Relaxed structures from a DFT study of interstitial Cl in amorphous In-Ga-Zn oxide (In:Ga:Zn = 4:1:1)

They can include metastable forms and reference structures, such as a clean host or a free molecule. Learned potentials proposed many of the starting structures, and made any amorphous part.

A periodic cell (ClGa12In48O102Zn12, charge -1), relaxed in r2SCAN:
175
Lattice="13.2307 0 0 0 13.2307 0 0 0 13.2307" pbc="T T T"
O 5.407 4.323 0.007
Ga 2.536 10.004 0.049
O 5.87 7.164 0.087
O 10.95 4.635 0.204
O 0.744 9.626 0.226
In 8.033 0.335 0.276
Cl 2.371 6.489 0.263
O 6.324 12.406 0.325
In 7.221 8.746 0.394
Ga 10.896 2.868 0.5
In 9.396 5.989 0.644
O 3.495 2.03 0.697
Ga 12.663 8.278 0.85
In 12.895 11.315 0.938
O 11.467 9.732 1.128
O 8.664 10.089 1.129
In 7.117 3.718 1.16
In 4.586 5.912 1.249
O 1.017 12.958 1.229
O 11.366 12.774 1.381
In 1.958 3.373 1.528
O 11.08 7.078 1.452
Zn 5.091 11.552 1.572
O 3.671 12.846 1.562
O 3.322 10.253 1.664
O 8.291 7.434 1.934
O 0.24 4.989 2
O 6.112 9.91 2.046
Ga 4.622 1.082 2.148
In 12.758 1.062 2.079
O 6.241 2.095 2.234
O 8.786 4.457 2.159
O 11.052 2.385 2.273
In 9.98 8.755 2.321
O 3.253 4.666 2.427
O 0.377 7.697 2.416
O 8.385 13.067 2.43
O 6.063 5.142 2.606
Zn 2.25 11.749 2.595
Zn 1.82 6.265 2.661
In 7.656 11.06 2.848
O 3.636 7.182 2.935
O 0.904 2.336 3.033
In 4.483 9.033 2.988
O 0.399 10.837 3.047
In 12.075 6.231 3.193
In 10.339 12.449 3.151
O 5.682 12.858 3.275
O 3.818 2.059 3.47
In 7.438 6.472 3.558
O 9.627 10.485 3.638
In 10.05 3.565 3.683
In 4.822 3.848 3.763
In 7.193 1.094 3.936
O 11.364 8.226 3.904
O 12.105 0.128 3.976
In 0.067 9.043 4.012
O 10.499 5.459 4.308
O 5.921 7.903 4.331
O 1.942 12.651 4.272
O 3.793 10.357 4.405
In 2.321 1.352 4.596
Zn 0.134 3.606 4.587
O 8.653 2.429 4.698
O 0.316 5.586 4.677
Zn 4.329 6.867 4.853
O 8.632 7.867 4.883
O 6.925 10.86 4.894
In 0.148 11.946 4.95
O 6.064 2.696 5.095
In 5.039 11.972 5.096
O 9.579 12.974 5.053
O 4.089 5.069 5.202
O 7.64 5.266 5.212
O 1.485 8.105 5.232
O 11.597 2.938 5.334
In 10.349 9.273 5.438
O 12.272 10.229 5.626
In 11.16 0.896 5.769
O 1.269 2.585 5.759
In 7.094 8.954 5.781
O 6.664 0.138 5.946
Ga 7.649 3.546 5.857
O 3.818 0.325 5.994
In 9.389 6.162 6.076
Ga 0.941 6.55 6.128
In 2.92 9.451 6.095
In 8.259 12.079 6.331
O 3.874 7.696 6.599
O 1.511 10.916 6.635
O 10.656 7.638 6.742
O 8.866 10.095 6.711
In 5.316 1.642 6.79
O 12.573 12.864 6.766
O 4.425 10.931 6.936
O 9.395 4.229 7.004
Zn 3.681 4.803 6.971
O 1.671 5.138 7.192
In 2.765 12.377 7.42
In 11.25 3.409 7.468
Zn 12.902 10.82 7.522
O 10.275 1.51 7.575
O 3.844 2.953 7.576
O 6.976 3.367 7.599
In 1.681 2.849 7.731
O 0.317 7.249 7.758
O 6.473 8.703 7.785
O 8.215 6.283 8.072
O 1.964 0.836 8.372
O 12.871 2.433 8.376
In 4.825 7.347 8.424
In 11.693 7.815 8.443
O 8.867 12.282 8.38
O 12.062 5.153 8.495
Ga 8.212 4.476 8.596
O 11.485 9.939 8.638
Zn 9.526 10.422 8.581
In 12.996 0.427 8.737
O 4.431 5.363 8.663
O 5.377 1.089 8.826
Ga 0.689 5.57 8.774
In 5.142 10.588 8.833
Ga 7.68 7.78 8.946
Zn 5.433 3.451 9.019
Ga 9.74 0.577 9.055
O 0.372 11.774 9.217
O 3.451 11.927 9.39
Zn 6.915 0.188 9.54
O 1.515 3.85 9.605
O 4.173 8.938 9.553
O 8.927 8.895 9.615
O 9.664 4.053 9.843
In 3.479 0.966 9.912
O 8.371 1.292 10.049
O 11.264 0.274 10.058
O 6.985 4.161 10.133
Ga 11.152 5.097 10.149
O 1.614 6.383 10.142
O 6.346 11.676 10.057
O 10.92 6.959 10.223
O 6.447 7.257 10.199
O 0.763 9.524 10.335
Zn 2.039 10.98 10.332
In 3.145 4.915 10.408
O 4.153 3.023 10.569
In 12.294 10.695 10.554
Ga 9.831 8.216 11.113
O 1.693 1.077 11.227
O 12.413 4.378 11.217
In 0.502 2.764 11.277
In 8.426 2.993 11.334
O 4.4 6.117 11.401
In 1.224 7.907 11.442
In 4.852 8.179 11.486
O 10.756 9.705 11.561
O 4.436 0.465 11.738
In 6.434 5.614 11.662
In 5.285 11.748 11.877
O 2.989 8.783 12.048
In 11.13 0.268 12.233
O 2.917 11.487 12.19
O 12.501 11.94 12.18
O 5.883 9.784 12.291
In 4.932 2.434 12.422
O 8.789 7.595 12.462
O 9.38 12.384 12.486
O 12.871 7.203 12.587
O 7.004 2.077 12.748
O 8.106 4.746 12.661
O 9.635 1.903 12.787
O 1.352 3.837 12.834
In 2.517 0.225 13.013
O 12.373 1.876 13.027
Zn 10.005 10.663 13.054
In 12.956 5.202 13.166

A periodic cell (ClGa12In48O102Zn12, charge -1), relaxed in HSE06:
175
Lattice="13.2307 0 0 0 13.2307 0 0 0 13.2307" pbc="T T T"
O 5.42 4.323 0.002
O 5.878 7.162 0.082
Ga 2.553 10.014 0.062
O 10.957 4.624 0.183
Cl 2.422 6.381 0.205
In 8.021 0.338 0.287
O 0.766 9.658 0.263
O 6.319 12.414 0.33
In 7.231 8.729 0.385
Ga 10.879 2.858 0.492
In 9.401 5.963 0.647
O 3.505 2.049 0.693
Ga 12.694 8.289 0.851
In 12.885 11.322 0.94
In 7.116 3.705 1.141
O 11.48 9.72 1.117
O 8.675 10.05 1.122
O 1.005 12.964 1.21
In 4.623 5.908 1.251
O 11.098 7.059 1.446
O 11.372 12.765 1.417
In 1.985 3.381 1.579
Zn 5.104 11.6 1.619
O 3.661 12.88 1.569
O 3.338 10.289 1.676
O 8.309 7.404 1.945
O 0.26 5.04 2.032
In 12.752 1.056 2.088
O 8.82 4.37 2.083
O 6.123 9.928 2.05
Ga 4.609 1.115 2.156
O 6.243 2.091 2.229
O 11.079 2.395 2.264
In 10.002 8.732 2.293
O 3.282 4.688 2.434
O 0.388 7.725 2.423
O 8.367 13.034 2.444
O 6.09 5.141 2.606
Zn 1.843 6.328 2.559
Zn 2.229 11.778 2.592
In 7.692 11.016 2.848
O 3.656 7.218 2.904
O 0.897 2.331 3.029
In 4.494 9.066 2.984
O 0.391 10.842 3.064
In 12.082 6.236 3.207
In 10.334 12.444 3.164
O 5.64 12.892 3.301
O 3.796 2.106 3.461
In 7.413 6.507 3.576
O 9.644 10.467 3.619
In 10.036 3.547 3.659
In 4.837 3.868 3.771
In 7.172 1.088 3.93
O 11.365 8.226 3.893
O 12.095 0.126 3.987
In 0.057 9.052 4.018
O 10.483 5.437 4.267
O 5.923 7.927 4.328
O 1.911 12.676 4.277
O 3.815 10.357 4.427
In 2.319 1.363 4.585
Zn 0.121 3.612 4.627
O 8.635 2.422 4.671
O 0.212 5.591 4.761
Zn 4.312 6.906 4.846
O 8.623 7.86 4.894
O 6.935 10.86 4.888
In 0.132 11.948 4.95
O 6.056 2.684 5.092
In 5.054 11.971 5.113
O 9.59 12.961 5.062
O 4.191 5.103 5.219
O 7.668 5.248 5.177
O 11.59 2.913 5.338
O 1.445 8.123 5.267
In 10.347 9.256 5.425
O 12.259 10.232 5.62
In 11.158 0.885 5.776
O 1.337 2.634 5.753
Ga 7.646 3.537 5.842
In 7.103 8.961 5.779
O 6.665 0.129 5.949
O 3.816 0.325 5.986
In 9.4 6.137 6.05
In 2.901 9.475 6.09
Ga 0.89 6.567 6.16
In 8.266 12.08 6.328
O 3.86 7.739 6.591
O 1.511 10.936 6.646
O 10.653 7.617 6.72
O 8.877 10.1 6.689
In 5.302 1.64 6.779
O 12.569 12.857 6.769
O 9.411 4.22 6.995
Zn 3.652 4.806 6.95
O 4.418 10.949 6.953
O 1.666 5.163 7.206
In 2.76 12.401 7.409
In 11.253 3.396 7.455
Zn 12.889 10.821 7.525
O 10.279 1.503 7.573
O 3.845 2.963 7.57
O 6.993 3.36 7.584
In 1.682 2.844 7.739
O 0.27 7.238 7.796
O 6.486 8.651 7.754
O 8.24 6.259 8.064
O 12.881 2.413 8.319
O 1.961 0.838 8.385
In 4.828 7.37 8.395
In 11.641 7.791 8.441
O 8.877 12.273 8.366
O 12.061 5.114 8.507
Ga 8.229 4.461 8.587
O 4.443 5.393 8.625
O 11.492 9.91 8.645
Zn 9.527 10.404 8.568
In 12.975 0.426 8.732
O 5.352 1.092 8.808
Ga 0.677 5.557 8.789
Ga 7.682 7.748 8.926
In 5.077 10.624 8.86
Ga 9.724 0.578 9.046
Zn 5.443 3.45 8.997
O 0.325 11.78 9.245
O 3.415 11.948 9.38
Zn 6.883 0.204 9.549
O 1.522 3.844 9.614
O 4.201 8.932 9.563
O 8.938 8.856 9.586
In 3.475 0.98 9.921
O 9.663 4.04 9.854
O 8.358 1.286 10.045
O 11.25 0.316 10.052
O 6.991 4.151 10.12
O 1.632 6.379 10.132
O 6.301 11.692 10.063
Ga 11.158 5.07 10.159
O 10.914 6.935 10.224
O 6.468 7.254 10.201
In 3.178 4.93 10.341
O 0.788 9.544 10.405
Zn 2.001 11.045 10.357
O 4.158 3.032 10.563
In 12.287 10.65 10.568
Ga 9.816 8.192 11.105
O 12.445 4.392 11.221
O 1.708 1.095 11.252
In 0.512 2.77 11.323
In 8.414 2.986 11.331
O 4.423 6.114 11.362
In 1.275 7.894 11.436
In 4.872 8.172 11.487
O 10.725 9.689 11.54
In 6.441 5.607 11.642
O 4.439 0.47 11.733
In 5.292 11.745 11.902
O 3.019 8.744 12.118
In 11.107 0.269 12.208
O 2.938 11.492 12.201
O 12.424 11.904 12.188
O 5.9 9.777 12.286
In 4.926 2.444 12.414
O 8.8 7.58 12.474
O 9.372 12.395 12.516
O 8.1 4.746 12.641
O 12.945 7.203 12.611
O 6.989 2.07 12.741
O 9.603 1.905 12.796
O 1.274 3.786 12.931
In 2.535 0.237 13.023
O 12.33 1.851 12.989
Zn 10.009 10.662 13.043
In 12.947 5.206 13.199
